Relaxed surfaces of Sr3Cl2F4 (P4/nmm)

Miller indices refer to the conventional cell with roughly a = 4.1 Å, c = 19.7 Å. A slab's termination, or an adsorbate's site, needn't be the most stable one. Unless it was free, the lattice is the bulk crystal's, which may come from another functional.

A (001) slab (4 Cl, 8 F and 6 Sr atoms), relaxed in r2SCAN+rVV10 with the first 8 atoms held:
18
Lattice="4.0873 0 0 0 4.0873 0 0 0 33.0621" pbc="T T F"
Cl 3.065 3.065 12.644
Cl 1.022 1.022 14.664
Sr 3.065 3.065 15.733
F 3.065 1.022 17.152
F 1.022 3.065 17.152
Sr 1.022 1.022 18.574
F 3.065 1.022 20.013
F 1.022 3.065 20.013
Cl 1.022 1.022 7.636
Sr 3.065 3.065 8.778
F 3.065 1.022 10.174
F 1.022 3.065 10.174
Sr 1.022 1.022 11.572
Sr 3.065 3.065 21.453
F 3.065 1.022 22.874
F 1.022 3.065 22.874
Sr 1.022 1.022 24.29
Cl 3.065 3.065 25.431

A (103) slab (12 Cl, 24 F and 18 Sr atoms), relaxed in r2SCAN+rVV10:
54
Lattice="4.0873 0 0 0 23.1892 0 0 0 25.3541" pbc="T T F"
Cl 1.022 4.094 7.752
Cl 1.022 12.139 8.004
F 1.022 0.821 8.097
F 1.022 8.831 8.334
F 3.065 20.457 8.37
F 1.022 16.866 8.66
Sr 3.065 2.076 8.772
Sr 3.065 10.116 8.995
Sr 1.022 21.733 9.052
Sr 3.065 18.169 9.307
Sr 1.022 6.601 9.368
Sr 1.022 14.62 9.666
F 3.065 22.946 9.805
F 3.065 7.768 9.958
F 1.022 19.379 10.066
F 3.065 15.807 10.263
Cl 3.065 4.644 10.569
Cl 3.065 12.69 10.834
Cl 1.022 1.863 11.155
Cl 1.022 9.891 11.343
F 1.022 21.828 11.508
F 1.022 6.732 11.798
F 3.065 18.281 11.772
F 1.022 14.826 12.102
Sr 3.065 23.084 12.255
Sr 3.065 7.929 12.52
Sr 1.022 19.557 12.528
Sr 1.022 4.454 12.834
Sr 3.065 16.014 12.826
Sr 1.022 12.488 13.099
F 3.065 20.746 13.252
F 3.065 5.65 13.556
F 1.022 17.291 13.582
F 3.065 13.744 13.846
Cl 3.065 2.492 14.011
Cl 3.065 10.519 14.199
Cl 1.022 22.882 14.52
Cl 1.022 7.738 14.785
F 1.022 19.765 15.092
F 3.065 16.193 15.289
F 1.022 4.615 15.396
F 1.022 12.626 15.549
Sr 3.065 20.952 15.688
Sr 3.065 5.782 15.986
Sr 1.022 17.403 16.047
Sr 3.065 13.839 16.302
Sr 1.022 2.267 16.359
Sr 1.022 10.307 16.582
F 3.065 18.706 16.694
F 3.065 3.551 17.02
F 1.022 15.115 16.984
Cl 3.065 0.243 17.35
F 3.065 11.561 17.257
Cl 3.065 8.288 17.602

A (102) slab (12 Cl, 24 F and 18 Sr atoms), relaxed in r2SCAN+rVV10:
54
Lattice="4.0873 0 0 0 21.3121 0 0 0 28.2826" pbc="T T F"
Cl 1.022 4.497 7.721
F 1.022 1.381 8.626
Sr 1.022 7.096 9.036
Sr 3.065 2.702 9.108
F 3.065 8.288 9.185
F 3.065 19.288 9.456
Sr 1.022 20.636 9.962
F 1.022 15.824 10.296
Cl 1.022 11.093 10.363
F 3.065 0.633 10.508
Cl 3.065 5.465 10.495
Sr 3.065 17.202 10.752
F 1.022 7.883 11.277
F 1.022 18.509 11.322
Cl 1.022 2.922 11.484
Sr 3.065 9.262 11.643
Sr 1.022 13.782 11.653
F 3.065 15.053 12.059
F 1.022 21.16 12.367
Sr 1.022 5.804 12.752
Sr 3.065 1.215 12.907
F 3.065 7.148 13.146
Cl 3.065 12.082 13.1
F 3.065 17.736 13.165
Sr 1.022 19.105 13.727
F 1.022 14.396 14.02
Cl 1.022 9.423 14.066
Cl 3.065 4.05 14.216
F 3.065 20.389 14.262
Sr 3.065 15.68 14.555
F 1.022 6.325 15.136
F 1.022 17.049 15.118
Cl 1.022 1.391 15.182
Sr 1.022 12.259 15.376
Sr 3.065 7.669 15.531
F 3.065 13.625 15.916
F 1.022 19.732 16.224
Sr 1.022 4.211 16.64
Sr 3.065 21.004 16.629
Cl 3.065 10.551 16.799
F 3.065 5.591 17.006
F 3.065 16.276 16.961
Sr 1.022 17.584 17.531
Cl 1.022 8.008 17.788
F 1.022 12.84 17.775
Cl 3.065 2.381 17.92
F 3.065 18.961 17.986
Sr 3.065 14.149 18.321
F 1.022 15.497 18.827
F 1.022 5.185 19.098
Sr 3.065 6.377 19.247
Sr 1.022 10.771 19.174
F 3.065 12.093 19.656
Cl 3.065 8.976 20.561

A (101) slab (12 Cl, 24 F and 18 Sr atoms), relaxed in r2SCAN+rVV10:
54
Lattice="4.0873 0 0 0 20.1019 0 0 0 28.4016" pbc="T T F"
Cl 1.022 11.773 7.744
F 3.065 15.736 8.487
Sr 1.022 14.525 8.64
F 1.022 8.871 9.22
F 3.065 18.943 9.194
Sr 3.065 10.274 9.422
Sr 1.022 0.24 9.556
F 3.065 1.525 9.74
Cl 1.022 4.348 10.199
Cl 3.065 13.231 10.353
F 1.022 15.732 10.694
Sr 3.065 17.152 10.854
Sr 1.022 7.175 10.98
F 3.065 8.476 11.122
F 1.022 18.55 11.188
F 1.022 1.326 11.7
Cl 1.022 10.914 11.708
Sr 3.065 2.794 11.802
Sr 1.022 13.977 12.543
Cl 3.065 5.786 12.741
F 3.065 15.397 12.681
F 1.022 8.166 13.203
F 3.065 18.191 13.16
Sr 3.065 9.543 13.468
Sr 1.022 19.632 13.451
F 3.065 0.937 13.652
Cl 1.022 3.402 14.177
Cl 3.065 12.545 14.225
F 1.022 15.01 14.749
Sr 1.022 6.403 14.934
Sr 3.065 16.416 14.95
F 3.065 7.78 15.198
F 1.022 17.858 15.242
F 1.022 0.55 15.72
Cl 1.022 10.16 15.661
Sr 3.065 1.97 15.858
Sr 1.022 13.152 16.6
Cl 3.065 5.032 16.693
F 3.065 14.621 16.701
F 3.065 17.499 17.214
F 1.022 7.47 17.279
Sr 3.065 8.772 17.422
Sr 1.022 18.897 17.547
F 3.065 0.214 17.708
Cl 1.022 2.716 18.049
Cl 3.065 11.599 18.202
F 1.022 14.422 18.662
Sr 3.065 15.706 18.845
Sr 1.022 5.673 18.979
F 3.065 7.075 19.182
F 1.022 17.106 19.208
Sr 3.065 1.422 19.761
F 1.022 0.21 19.914
Cl 3.065 4.174 20.658
